Relaxed structures from a DFT study of a C dangling bond (backed by three Si) near the interface of SiO2 on 4H-SiC(1-100)

They can include metastable forms and reference structures, such as a clean host or a free molecule. Learned potentials proposed many of the starting structures, and made any amorphous part.

A periodic cell (C160H7O138Si224, charge +1), relaxed in HSE06:
529
Lattice="12.3112 10.0772 0 -12.3112 10.0772 0 -0.1149 0.7693 25.09" pbc="T T T"
Si -4.683 5.167 0.195
Si 4.532 5.28 0.183
C -4.542 7.073 0.208
C 7.769 7.073 0.21
C -7.698 7.193 0.165
C 4.613 7.194 0.165
H -9.27 10.027 0.186
H 3.043 10.029 0.188
Si -4.683 15.246 0.196
Si 4.532 15.357 0.185
Si 1.484 5.294 0.326
C 1.496 7.184 0.252
Si 1.484 15.371 0.329
C 1.496 17.261 0.253
Si -1.559 5.145 0.366
C -1.564 7.037 0.378
Si -1.558 15.223 0.367
C -1.564 17.114 0.379
Si 3.031 2.786 1.129
C -3.156 4.541 1.141
Si -9.248 7.762 1.139
Si -6.14 7.771 1.063
Si 3.063 7.762 1.139
Si 6.171 7.771 1.063
Si -6.21 12.77 1.149
Si 3.031 12.864 1.134
C -3.155 14.619 1.143
C -6.232 14.655 1.062
C 6.079 14.654 1.063
Si -0.012 2.649 1.171
Si -3.122 2.697 1.241
C -0.006 4.535 1.187
C 3.04 4.679 1.194
Si -3.092 7.756 1.21
Si -0.025 7.759 1.193
Si 9.219 7.757 1.211
C -9.262 9.63 1.21
C -0.071 9.638 1.21
C 3.049 9.63 1.212
C -6.137 9.655 1.175
C -3.113 9.653 1.197
C 6.173 9.655 1.177
C 9.197 9.653 1.198
Si -0.011 12.726 1.174
Si -3.121 12.774 1.241
Si 6.1 12.769 1.153
C -0.006 14.613 1.19
C 3.039 14.756 1.198
Si -0.026 17.837 1.194
C -0.071 19.715 1.21
C 1.534 2.087 2.039
Si -7.713 10.28 2.03
Si 4.598 10.28 2.033
C -7.756 12.179 2.011
C 1.534 12.164 2.044
C 4.553 12.179 2.018
C -1.564 2.08 2.083
Si -10.807 10.271 2.051
Si -4.641 10.267 2.1
Si -1.583 10.263 2.107
Si 1.505 10.271 2.052
Si 7.669 10.267 2.102
Si 10.728 10.263 2.107
C -4.673 12.163 2.079
C -1.563 12.157 2.086
C 7.637 12.163 2.08
Si -6.197 5.217 2.881
Si -3.128 5.211 2.923
Si 6.114 5.218 2.88
C -6.158 7.116 2.862
C 3.059 7.139 2.928
C 6.154 7.117 2.863
Si -3.127 15.289 2.923
C 3.058 17.215 2.928
Si -0.024 5.2 2.955
Si 3.049 5.251 2.954
C -3.099 7.107 2.959
C -0.021 7.1 2.952
Si -0.024 15.279 2.957
Si 3.049 15.329 2.957
C -3.099 17.184 2.96
C -0.021 17.178 2.953
Si -1.566 2.703 3.84
Si 1.517 2.706 3.819
C -4.664 4.594 3.808
C -1.58 4.59 3.822
C 1.516 4.596 3.848
C 4.59 4.601 3.81
Si -4.644 7.734 3.816
Si -1.559 7.73 3.841
Si 1.518 7.746 3.828
Si 7.668 7.736 3.817
Si -7.703 7.752 3.787
Si 4.608 7.753 3.787
C -10.807 9.634 3.829
C -7.712 9.64 3.811
C 1.504 9.634 3.831
C 4.598 9.641 3.814
Si -7.739 12.787 3.799
Si -4.657 12.784 3.833
Si -1.566 12.781 3.841
Si 1.516 12.785 3.823
Si 4.573 12.787 3.807
Si 7.655 12.783 3.836
C -4.663 14.671 3.808
C -1.58 14.668 3.825
C 4.588 14.677 3.814
Si -1.559 17.809 3.842
Si 1.517 17.824 3.829
C -4.639 9.623 3.855
C -1.571 9.62 3.863
C 7.672 9.623 3.857
C 10.74 9.62 3.863
C 1.515 14.674 3.852
Si -0.027 0.184 4.725
C -0.026 2.081 4.713
Si -9.26 10.261 4.7
Si -6.185 10.263 4.708
Si -3.104 10.257 4.735
Si -0.027 10.26 4.725
Si 3.05 10.26 4.703
Si 6.127 10.264 4.712
Si 9.207 10.259 4.738
C -9.264 12.157 4.702
C -6.197 12.157 4.691
C -3.108 12.155 4.721
C -0.026 12.158 4.719
C 3.042 12.157 4.714
C 6.114 12.157 4.697
C 9.203 12.156 4.721
Si -4.65 5.224 5.587
Si -1.572 5.223 5.597
Si 1.508 5.225 5.617
Si 4.59 5.228 5.582
C -7.712 7.122 5.576
C -4.642 7.116 5.593
C -1.563 7.114 5.614
C 1.514 7.12 5.612
C 4.601 7.124 5.576
C 7.67 7.118 5.595
Si -4.651 15.304 5.586
Si -1.573 15.304 5.598
Si 1.507 15.305 5.62
Si 4.591 15.304 5.586
C -1.562 17.192 5.616
C 1.513 17.197 5.614
Si -0.034 2.705 6.482
C -3.106 4.593 6.482
C -0.041 4.595 6.498
C 3.055 4.596 6.495
Si -6.177 7.743 6.471
Si -3.103 7.739 6.488
Si -0.029 7.738 6.502
Si 3.061 7.74 6.482
Si 6.135 7.746 6.472
C -9.263 9.63 6.48
C -6.18 9.63 6.48
C -3.097 9.63 6.506
C -0.029 9.628 6.501
C 3.047 9.631 6.484
C 6.132 9.633 6.484
C 9.215 9.631 6.507
Si -9.269 12.782 6.468
Si -6.193 12.782 6.451
Si -3.105 12.784 6.487
Si -0.037 12.786 6.485
Si 3.045 12.785 6.48
Si 6.126 12.78 6.46
Si 9.21 12.781 6.49
C -6.19 14.669 6.465
C -3.105 14.671 6.485
C -0.042 14.673 6.504
C 3.052 14.672 6.502
C 6.12 14.668 6.467
Si -3.102 17.821 6.491
Si -0.029 17.82 6.503
Si 3.06 17.819 6.482
C -0.028 19.707 6.5
C -7.723 12.154 7.324
C -4.651 12.154 7.343
C 4.587 12.154 7.331
C -1.56 2.087 7.395
C 1.498 2.079 7.355
Si -10.803 10.262 7.372
Si -7.722 10.259 7.35
Si -4.642 10.259 7.363
Si -1.559 10.26 7.39
Si 1.506 10.255 7.376
Si 4.591 10.259 7.353
Si 7.673 10.264 7.369
Si 10.753 10.266 7.394
C -1.562 12.162 7.397
C 1.483 12.154 7.381
C 7.664 12.156 7.352
C -6.167 7.114 8.242
C 6.146 7.118 8.243
Si -6.192 15.305 8.227
Si 6.124 15.3 8.231
Si -3.101 5.223 8.258
Si -0.048 5.221 8.278
Si 3.055 5.221 8.277
C -3.1 7.117 8.265
C -0.035 7.115 8.288
C 3.065 7.116 8.269
Si -3.104 15.309 8.258
Si -0.05 15.307 8.281
Si 3.059 15.301 8.282
C -3.097 17.199 8.27
C -0.036 17.195 8.292
C 3.062 17.193 8.272
Si 1.487 2.695 9.121
C -4.654 4.592 9.093
C 1.492 4.585 9.144
Si -7.687 7.731 9.139
Si -4.637 7.74 9.143
Si 1.517 7.734 9.149
Si 4.625 7.731 9.139
Si 7.677 7.752 9.146
C -7.714 9.615 9.117
C -4.633 9.627 9.136
C 4.598 9.616 9.12
C 7.684 9.635 9.142
Si -7.724 12.782 9.072
Si -4.675 12.791 9.096
Si 1.505 12.788 9.138
Si 4.598 12.783 9.077
Si 7.666 12.783 9.116
C -4.657 14.674 9.092
Si -1.557 2.711 9.18
C -1.583 4.602 9.207
C 4.61 4.594 9.163
Si -1.58 7.735 9.177
C -10.808 9.631 9.153
C -1.554 9.629 9.171
C 1.503 9.627 9.156
C 10.76 9.639 9.174
Si -1.577 12.797 9.17
C -1.584 14.681 9.216
C 1.485 14.666 9.16
C 4.609 14.671 9.169
Si -1.578 17.83 9.182
Si 1.516 17.825 9.15
C -9.258 12.123 9.906
C 3.051 12.122 9.919
Si -9.249 10.227 10.003
Si 3.065 10.222 10.005
Si -6.183 10.261 9.984
Si -3.1 10.255 10.025
Si 6.133 10.264 9.988
Si 9.22 10.275 10.042
C -6.206 12.145 9.951
C -3.134 12.145 9.977
C 6.111 12.146 9.954
C 9.198 12.157 10.015
C -0.012 2.097 10.102
Si -0.024 10.235 10.082
C -0.066 12.147 10.146
Si -0.02 20.35 10.081
Si -4.659 5.228 10.837
Si -4.666 15.325 10.832
Si 1.488 5.225 10.91
C -7.64 7.115 10.925
C -4.629 7.128 10.928
C 1.528 7.115 10.925
C 4.672 7.112 10.926
C 7.685 7.138 10.93
Si 1.501 15.334 10.917
C 1.525 17.213 10.931
Si -1.591 5.246 11.011
Si 4.649 5.219 10.971
C -1.597 7.142 10.986
Si -1.589 15.349 11.014
Si 4.659 15.3 10.977
C -1.595 17.233 10.993
Si -9.269 12.775 11.601
Si 3.064 12.782 11.611
C 3.04 4.585 11.734
Si -6.242 12.755 11.698
Si -3.144 12.8 11.719
Si 6.081 12.754 11.704
C 3.042 14.668 11.74
C -3.189 4.563 11.778
Si -0.018 7.727 11.799
Si 3.118 7.691 11.768
Si -6.13 7.804 11.823
Si 6.18 7.807 11.827
C -9.23 9.572 11.787
C 3.083 9.567 11.785
C -6.165 9.681 11.751
C -3.092 9.68 11.819
C 6.144 9.679 11.753
C 9.227 9.699 11.832
Si 9.216 12.762 11.786
C -6.096 14.625 11.845
C -3.188 14.659 11.774
Si 3.12 17.78 11.77
Si -0.024 17.851 11.807
Si -0.007 2.748 11.916
C -0.041 4.644 11.919
Si -3.139 7.797 11.863
C 0.006 9.593 11.872
C 6.213 14.626 11.85
C -0.033 14.76 11.937
Si -3.135 17.903 11.871
C -0.013 19.709 11.879
Si 0.086 12.907 11.954
C -1.515 12.09 12.345
C 1.623 2.052 12.645
Si -7.714 10.281 12.642
Si 4.603 10.278 12.644
C -7.785 12.17 12.581
C -4.688 12.195 12.636
C 4.53 12.169 12.586
C 7.612 12.2 12.627
C -1.57 2.089 12.707
Si -10.735 10.225 12.685
Si -1.535 10.219 12.728
Si 1.588 10.213 12.685
Si -4.658 10.323 12.66
Si 7.655 10.334 12.662
C 1.645 12.128 12.671
Si 10.767 10.296 12.79
O -3.612 4.948 13.128
O -3.611 15.009 13.129
O 3.283 6.923 13.221
O 3.29 17.006 13.22
O -0.079 7.089 13.304
O -0.063 17.198 13.311
Si 2.99 5.333 13.438
O -5.918 7.504 13.448
Si 3.002 15.419 13.445
O 6.39 7.505 13.453
O -3.331 7.576 13.499
Si -5.159 14.529 13.508
Si 7.162 14.525 13.515
O -3.341 17.643 13.498
Si 0.082 5.492 13.611
Si 0.094 15.614 13.634
H -1.638 2.48 13.73
O 2.13 2.528 13.924
O 2.149 12.598 13.941
O -4.985 12.91 13.854
O 7.322 12.913 13.864
H -7.669 9.829 14.047
H 4.636 9.829 14.049
Si -8.544 12.859 14.116
Si 3.792 12.86 14.124
O 1.566 5.244 14.178
O -10.573 9.718 14.213
O -4.693 9.726 14.173
O 1.753 9.723 14.212
O 7.612 9.729 14.175
O 1.576 15.328 14.187
O 4.006 4.405 14.307
Si -4.653 8.099 14.328
Si 7.659 8.104 14.33
O -1.479 9.988 14.339
O 4.015 14.485 14.311
O 10.825 9.835 14.36
O -0.919 5.074 14.8
O -5.68 15.188 14.845
O -0.912 15.183 14.813
O -5.664 5.116 14.856
O -8.106 12.17 15.48
O 4.219 12.171 15.489
Si 1.758 9.012 15.662
O 2.793 17.824 15.742
Si 1.767 19.085 15.663
O 2.769 7.742 15.753
O -4.668 7.831 15.918
O 7.656 7.835 15.921
O 0.212 8.572 15.904
Si -1.134 9.479 15.867
Si -1.122 19.498 15.891
O 0.24 18.613 15.951
Si -0.969 4.675 16.369
O -7.239 6.414 16.442
O 5.071 6.418 16.44
Si -0.965 14.775 16.382
Si -6.206 15.247 16.373
Si 6.112 15.249 16.379
O -1.286 3.093 16.456
O -2.382 8.73 16.524
O -1.282 13.191 16.459
O -2.354 18.761 16.597
O -10.018 10.105 16.742
O 2.278 10.105 16.747
Si -8.322 7.533 16.829
Si 3.981 7.53 16.829
O -0.8 10.721 16.812
O 11.518 10.699 16.798
Si -8.108 12.921 16.916
Si 4.21 12.923 16.925
O -6.824 13.874 16.955
O 5.495 13.874 16.963
O 2.957 3.854 17.098
O 0.455 4.926 17.134
O -2.182 5.448 17.08
O -7.681 9.029 17.081
O 4.616 9.03 17.073
O 2.963 13.934 17.102
O 0.464 15.017 17.141
O -2.176 15.539 17.104
Si -3.803 8.376 17.219
Si 8.508 8.364 17.237
O -4.878 15.357 17.232
O -4.888 5.3 17.259
Si -0.61 2.036 17.476
Si -0.612 12.138 17.484
O 0.938 2.425 17.715
Si -8.711 10.153 17.712
Si 3.591 10.153 17.712
O 0.939 12.515 17.721
Si 1.535 3.925 17.842
Si 1.543 14.013 17.848
O -8.118 11.649 17.92
O 4.185 11.647 17.924
Si -3.506 5.548 18.003
O 7.784 9.648 17.964
O -4.525 9.652 17.959
Si -3.516 15.618 18.008
O 3.266 7.109 18.222
O 3.265 17.191 18.218
O -3.602 7.165 18.308
O -3.642 17.226 18.331
O -1.272 2.145 18.934
O -1.276 12.243 18.94
O -3.433 4.386 19.147
O -3.447 14.452 19.146
O -9.111 9.604 19.182
O 3.195 9.601 19.181
O 1.808 4.336 19.376
O 1.815 14.416 19.383
Si -4.297 10.214 19.501
Si 8.014 10.218 19.503
Si -8.973 8.028 19.556
Si 3.339 8.026 19.559
O -2.728 9.798 19.637
O 9.581 9.8 19.641
O -4.427 11.874 19.784
O 7.886 11.879 19.778
O -7.498 7.782 20.154
O 4.815 7.786 20.155
Si -3.766 13.341 20.317
Si 8.551 13.345 20.311
O -0.612 8.186 20.364
O -0.615 18.261 20.366
Si -1.036 2.179 20.536
O 2.083 7.633 20.465
O -5.307 9.325 20.462
O 7.003 9.331 20.467
Si -1.039 12.263 20.542
O 2.082 17.714 20.462
Si -1.643 9.393 20.759
Si -1.644 19.469 20.762
Si 1.206 4.353 20.875
Si 1.208 14.432 20.88
O 0.192 3.103 21.017
O 0.191 13.185 21.022
O -2.412 2.817 21.088
O 0.401 5.757 21.055
Si 0.616 7.364 21.075
Si -6.207 8.081 21.071
Si 6.106 8.085 21.073
O -0.792 10.745 21.056
O 11.521 10.742 21.061
O -2.417 12.895 21.096
O 0.403 15.835 21.057
Si 0.616 17.442 21.075
O -5.38 6.694 21.252
O 6.931 6.696 21.254
O -4.54 14.275 21.434
O 7.776 14.276 21.43
O 2.431 4.157 21.952
O -2.631 8.982 21.962
O 9.679 8.98 21.964
O 2.432 14.232 21.956
Si -4.517 5.658 22.168
Si -4.519 15.736 22.17
O -3.078 6.434 22.362
O -3.078 16.51 22.365
O -6.824 8.363 22.531
O 5.487 8.365 22.533
O 0.633 7.904 22.584
O 0.635 17.981 22.584
Si -2.936 7.895 23.082
O -9.373 8.981 23.14
O 2.938 8.98 23.139
Si -2.937 17.971 23.084
Si 2.741 4.514 23.5
Si 2.741 14.589 23.504
Si -7.834 8.938 23.626
Si 4.476 8.939 23.627
O -4.999 5.475 23.721
Si 1.409 8.797 23.66
O -11.546 10.304 23.706
O 0.766 10.305 23.706
O -5 15.553 23.722
Si 1.409 18.874 23.661
O 4.09 5.423 23.766
O -7.34 10.499 23.76
O 4.968 10.501 23.762
O 4.09 15.498 23.769
O 1.458 5.424 23.92
O -4.306 8.242 23.928
O 8.005 8.242 23.93
O -1.815 10.949 23.916
O 10.493 10.947 23.916
O -4.66 10.98 23.882
O 7.648 10.98 23.884
O 1.458 15.499 23.924
H -1.623 5.499 24.046
H -1.621 15.574 24.048
O -1.663 8.116 24.065
O -1.663 18.192 24.066
Si -0.329 1.037 24.583
O 2.859 3.268 24.575
Si -0.327 11.115 24.584
Si -6.134 11.197 24.572
Si 6.174 11.198 24.575
Si -3.238 11.286 24.622
Si 9.071 11.285 24.622
O 2.859 13.345 24.58
O -0.092 2.653 24.785
O -0.089 12.731 24.788
O -6.346 12.804 24.764
O 5.96 12.804 24.768
O -3.226 12.905 24.834
O 9.082 12.904 24.833
